Relaxed point defects in I4Cu4AsBi (R3m)

Each is one defect in a periodic cell, named by the atoms that it adds and removes. Nearby atoms may have rearranged, and its site needn't be the most stable one. Unless it was free, the lattice is the bulk crystal's, which may come from another functional.

Bi in place of one I atom (As7Bi8Cu28I27, charge +2), loosely relaxed in r2SCAN+rVV10:
70
Lattice="-8.1379 -7.0476 0 2.0345 -10.5714 0 0 -2.3492 19.0369" pbc="T T T"
Cu 0.135 -2.154 1.027
Cu -0.056 -9.508 1.087
Cu -2.193 -13.065 1.16
Cu -6.159 -13.04 1.193
Cu -4.196 -9.366 1.201
Cu -6.201 -7.509 1.208
Cu -2.071 -5.809 1.219
Cu 1.831 -10.623 2.347
Cu -6.236 -10.516 2.498
Cu -0.083 -7.069 2.549
Cu -4.184 -14.09 2.557
Cu -2.145 -10.592 2.556
Cu -4.091 -7.119 2.569
Cu -2.209 -3.581 2.573
I -6.242 -5.942 3.524
I -0.123 -9.409 3.736
I -0.145 -2.39 3.718
I -6.219 -12.902 3.77
I -2.172 -12.949 3.774
I -4.168 -9.444 3.8
I -2.137 -5.901 3.806
I -6.036 -17.559 7.346
I -4.004 -14.049 7.37
I -6.044 -10.528 7.361
I -1.98 -10.52 7.368
I -4.015 -6.993 7.365
I 0.06 -6.998 7.371
I -1.979 -3.477 7.366
Cu -4.005 -16.388 8.61
Cu -6.041 -12.872 8.61
Cu -1.971 -12.859 8.612
Cu -4.018 -9.334 8.606
Cu 0.069 -9.348 8.601
Cu -1.98 -5.823 8.607
Cu 0.056 -2.288 8.582
Cu -6.049 -17.555 9.939
Cu -4.029 -14.045 9.97
Cu -6.038 -10.504 9.951
Cu -1.99 -10.513 9.962
Cu -4.005 -6.972 9.967
Cu 0.052 -6.988 9.972
Cu -1.974 -3.448 9.968
I -4.012 -16.393 11.205
I -6.051 -12.854 11.205
I -1.991 -12.861 11.206
I -4.013 -9.327 11.198
I 0.057 -9.34 11.196
I -1.978 -5.803 11.203
I 0.065 -2.277 11.184
As -6.038 -15.208 14.159
As -1.961 -15.233 14.243
As -4.017 -11.709 14.207
As 0.077 -11.718 14.182
As -6.027 -8.182 14.212
As -1.991 -8.18 14.179
As 0.076 -4.645 14.205
Bi -6.07 -17.552 15.652
Bi -4.051 -14.045 15.662
Bi 0.085 -14.029 15.704
Bi -6.08 -10.525 15.706
Bi -1.989 -10.539 15.666
Bi -4.013 -7.017 15.698
Bi 0.055 -7.018 15.659
Bi 1.905 -12.791 18.657
I -6.095 -13.08 18.925
I -4.028 -9.366 18.918
I -4.207 -16.714 19.001
I -2.181 -13.033 18.996
I -0.124 -9.416 18.98
I -1.978 -5.76 19.016

Bi in place of one I atom (As7Bi8Cu28I27, charge -2), loosely relaxed in r2SCAN+rVV10:
70
Lattice="-8.1379 -7.0476 0 2.0345 -10.5714 0 0 -2.3492 19.0369" pbc="T T T"
I -4.101 -14.132 0.005
I -6.142 -10.61 0.006
I -2.068 -10.607 0.016
I -4.108 -7.106 -0.001
I -2.078 -3.562 0.012
I -0.037 -0.043 0.008
Cu -6.14 -12.956 1.295
Cu -2.081 -12.938 1.291
Cu -4.099 -9.458 1.306
Cu -0.046 -9.432 1.277
Cu -6.139 -5.922 1.279
Cu -2.074 -5.909 1.269
Cu -0.038 -2.387 1.279
Cu -4.114 -14.134 2.579
Cu -6.144 -10.629 2.587
Cu -2.118 -10.598 2.595
Cu 1.982 -10.617 2.591
Cu -4.123 -7.11 2.585
Cu -0.031 -7.078 2.574
Cu -2.095 -3.55 2.596
I -0.056 -9.428 3.848
I -6.155 -5.909 3.848
I -2.085 -5.918 3.838
I -6.149 -12.963 3.869
I -2.089 -12.956 3.869
I -4.146 -9.428 3.894
I -0.049 -2.388 3.853
I -6.207 -17.483 7.111
I -4.17 -7.079 7.14
I -2.154 -3.435 7.095
I -6.245 -10.521 7.289
I -2.058 -10.455 7.314
I -0.054 -6.922 7.35
I -4.185 -13.98 7.535
Cu -2.232 -5.788 8.34
Cu -0.153 -2.184 8.334
Cu -4.095 -16.448 8.427
Cu -2.043 -12.828 8.535
Cu 0.012 -9.22 8.543
Cu -4.225 -9.868 8.718
Cu -6.227 -12.735 8.921
Cu -6.073 -17.539 9.719
Cu -4.143 -6.986 9.728
Cu -1.947 -3.521 9.686
Cu -4.082 -12.312 10.024
Cu -2.128 -10.678 10.004
Cu 0.225 -7.05 10.087
Cu -5.957 -10.847 10.438
I -2.02 -5.859 10.904
I 0.077 -2.321 10.892
I -4.096 -16.394 10.984
I -1.862 -13.07 11.142
I -0.03 -9.535 11.073
I -3.994 -9.186 11.172
Bi -5.997 -13.281 11.702
As 0.399 -4.818 13.478
As -3.805 -11.803 14.051
As -6.023 -8.208 14.137
As -1.862 -15.362 14.181
As 0.2 -11.915 14.189
As -1.952 -8.256 14.173
As -6.047 -15.383 14.25
Bi -6.042 -10.721 15.336
Bi 0.032 -6.785 15.413
Bi -3.939 -14.128 15.585
Bi -1.811 -10.653 15.641
Bi -6.017 -17.745 15.743
Bi -4 -7.121 15.678
Bi 0.007 -14.173 15.793
I -0.027 -9.427 19.03

Bi in place of one I atom (As7Bi8Cu28I27, charge -1, atomic moments summing to 0.7 μB), loosely relaxed in r2SCAN+rVV10:
70
Lattice="-8.1379 -7.0476 0 2.0345 -10.5714 0 0 -2.3492 19.0369" pbc="T T T"
I -4.096 -14.14 0.005
I -6.13 -10.618 0.013
I -4.103 -7.101 -0.002
I -0.022 -7.084 0
I -2.067 -3.566 0.008
I -0.027 -0.046 0.006
Cu -6.133 -12.967 1.293
Cu -2.069 -12.948 1.286
Cu -4.104 -9.446 1.289
Cu -0.037 -9.434 1.272
Cu -6.136 -5.923 1.283
Cu -2.069 -5.91 1.271
Cu -0.036 -2.388 1.281
Cu -6.146 -17.663 2.59
Cu -4.11 -14.142 2.582
Cu -6.15 -10.636 2.594
Cu -2.083 -10.606 2.581
Cu -4.107 -7.091 2.583
Cu -0.024 -7.079 2.58
Cu -2.087 -3.559 2.592
I -2.085 -12.956 3.85
I -0.044 -9.435 3.839
I -6.143 -5.913 3.85
I -2.073 -5.919 3.836
I -0.041 -2.39 3.847
I -6.135 -12.97 3.862
I -4.115 -9.437 3.852
I -2.133 -3.461 7.15
I -6.174 -17.509 7.162
I -4.15 -7.076 7.223
I -6.265 -10.525 7.253
I -2.031 -10.494 7.259
I -0.064 -6.954 7.313
I -4.176 -13.995 7.508
Cu -2.18 -5.8 8.427
Cu -0.138 -2.197 8.416
Cu -4.088 -16.432 8.473
Cu -2.037 -12.844 8.525
Cu 0.012 -9.261 8.523
Cu -4.194 -9.939 8.626
Cu -6.254 -12.768 8.834
Cu -1.976 -3.486 9.736
Cu -6.075 -17.546 9.788
Cu -4.125 -6.812 9.812
Cu -4.11 -12.335 9.924
Cu -2.128 -10.659 9.941
Cu 0.17 -7.057 10.016
Cu -5.952 -10.792 10.306
I -4.143 -16.313 11.039
I -1.989 -5.812 11.004
I 0.098 -2.329 10.968
I -0.05 -9.507 11.065
I -4.002 -9.142 11.07
I -1.918 -13.017 11.151
Bi -6.099 -13.148 11.611
As 0.212 -4.806 13.902
As -3.899 -11.808 14.049
As -6 -15.386 14.149
As -1.923 -15.373 14.106
As 0.14 -11.808 14.139
As -6.003 -8.276 14.138
As -1.92 -8.297 14.159
Bi -5.986 -10.689 15.54
Bi -1.908 -3.639 15.543
Bi -3.964 -14.142 15.579
Bi 0.105 -7.048 15.554
Bi -6.012 -17.704 15.69
Bi -1.901 -10.651 15.652
Bi -3.975 -7.104 15.656
I -2.06 -12.965 19.034

Bi in place of one Cu atom (As7Bi8Cu27I28, charge +2), relaxed in r2SCAN+rVV10:
70
Lattice="-8.1379 -7.0476 0 2.0345 -10.5714 0 0 -2.3492 19.0369" pbc="T T T"
Cu -6.113 -12.937 1.223
Cu -2.038 -12.935 1.241
Cu -4.084 -9.413 1.228
Cu -0.001 -9.413 1.241
Cu -6.108 -5.887 1.227
Cu -2.053 -5.889 1.232
Cu -0.013 -2.36 1.234
Cu -6.106 -17.631 2.565
Cu -4.082 -14.12 2.572
Cu -6.119 -10.587 2.561
Cu -2.049 -10.594 2.573
Cu -4.076 -7.073 2.566
Cu -0.016 -7.06 2.572
Cu -2.035 -3.537 2.559
I -6.114 -12.933 3.807
I -2.04 -12.939 3.818
I -4.08 -9.412 3.811
I -0.004 -9.417 3.821
I -6.11 -5.893 3.814
I -2.047 -5.884 3.815
I -0.008 -2.358 3.817
I -4.043 -14.104 7.231
I -6.102 -10.576 7.23
I -2.021 -10.529 7.243
I 0.029 -7.066 7.226
I -4.074 -7.039 7.228
I -2.014 -3.504 7.199
I -6.087 -17.62 7.278
Cu -2.008 -5.865 8.445
Cu -6.071 -12.924 8.486
Cu -2.021 -12.878 8.458
Cu -4.093 -9.382 8.51
Cu -3.937 -16.366 8.615
Cu -0.077 -9.326 8.621
Cu 0.002 -2.477 8.579
Cu -3.96 -13.983 9.805
Cu -6.07 -10.683 9.806
Cu -2.163 -10.504 9.813
Cu -3.983 -7.097 9.806
Cu 0.049 -6.966 9.799
Cu -2.137 -3.536 9.763
Bi -6.066 -17.58 10.301
I -1.998 -5.851 11.036
I -6.033 -13.02 11.087
I -1.952 -12.787 11.067
I -4.203 -9.379 11.103
I -0.015 -2.795 11.241
I -3.62 -16.18 11.297
I -0.396 -9.154 11.301
As -6.098 -15.302 14.202
As -2.022 -15.261 14.206
As -4.066 -11.752 14.172
As 0.032 -11.739 14.193
As -6.123 -8.213 14.222
As -2.044 -8.237 14.203
As 0.021 -4.714 14.211
Bi -6.128 -17.616 15.746
Bi -4.094 -14.086 15.691
Bi 0 -14.083 15.689
Bi -6.097 -10.571 15.702
Bi -2.048 -10.593 15.688
Bi -0.013 -7.061 15.688
Bi -4.084 -7.038 15.688
I -4.072 -16.454 19.014
I -6.12 -12.938 19.009
I -2.041 -12.934 19.021
I -4.079 -9.412 19.009
I -0.018 -9.411 19.021
I -2.045 -5.889 19.008
I -0.007 -2.365 19.013
